Trigonal PbGeSeO6 from first principles

PbGeSeO6 was modelled from PbGeTeO6 (P312; itself a constructed crystal) by replacing Te by Se.

How was it computed?
VASP relaxed the cell in r2SCAN, with PBE PAW potentials (O, Ge_d, Se, Pb_d), a 520 eV cutoff, Gaussian smearing of 0.02 eV. A copy was also relaxed with the hybrid HSE06 (VASP) and PBEsol (VASP).

Computing times, on virtual CPUs of a shared Intel Xeon server
Method | k-points | One run
r2SCAN (VASP) | 5×5×4 | not given
PBEsol (VASP) | 5×5×4 | not given
MS2 (GPAW) | 5×5×4 | 5.5 min on 2 CPUs
DD-RSH-CAM (VASP) | 3×3×3 | not given
HSE06 (VASP) | 3×3×3 | not given
RPA@r2SCAN (VASP) | n/a | not given
One run is the wall time to compute the 9-atom cell from scratch, at fixed geometry with those k-points, plus any analysis of its bands, orbitals and charges, which differs between methods. One run of DD-RSH-CAM (VASP) leaves out the run for its permittivity. Semilocal runs correct the energies, forces and stresses of HSE06 (VASP) for a coarse k-mesh, and a single run's time leaves them out. The RPA's time for a cell covers about twenty starts of its program, on the primitive cell and several k-meshes, which count as one run.

Spin-orbit coupling is left out of the properties listed below, though the crystal holds Pb. The HSE06 k-mesh is coarse, which can put its gap about 0.05 eV off.

What does the calculation predict?
Property | Method and value
Band gap (eV) | r2SCAN gives 2.19, HSE06 gives 3.37, PBEsol gives 1.55
Formation energy (eV/atom) | r2SCAN gives −1.244, HSE06 gives −1.128, PBEsol gives −1.218
Volume per atom (Å³) | r2SCAN gives 12.85, HSE06 gives 12.80, PBEsol gives 12.84
Mean static permittivity | PBEsol gives 18.8
Bulk modulus (GPa) | r2SCAN gives 125, PBEsol gives 120
Harmonic-mean electron mass (m_e) | r2SCAN gives 0.434, HSE06 gives 0.414, PBEsol gives 0.403

In r2SCAN the gap is indirect; the valence edge is mainly O p and Pb s; the conduction edge is mainly O p and Se s. TASK in the program GPAW has no result, as it didn't converge within the allowed steps.

What is known of its stability?
At 0 K, PBEsol finds no imaginary vibration at the zone centre. The RPA's numerical error is about 5 meV per atom in a crystal with a clear gap and 15 in one without, or at times three times that, so it doesn't resolve smaller differences. In RPA@r2SCAN (VASP), at the r2SCAN geometry, this crystal's formation energy from the elements is −1.250 eV/atom.

Where are the atoms?
data_PbGeSeO6
_symmetry_space_group_name_H-M 'P312'
_symmetry_Int_Tables_number 149
_cell_length_a 4.932
_cell_length_b 4.932
_cell_length_c 5.491
_cell_angle_alpha 90
_cell_angle_beta 90
_cell_angle_gamma 120
loop_
_atom_site_label
_atom_site_fract_x
_atom_site_fract_y
_atom_site_fract_z
O1 0.6235 0.0127 0.3107
Ge1 0.3333 0.6667 0.5
Se1 0.6667 0.3333 0.5
Pb1 0 0 0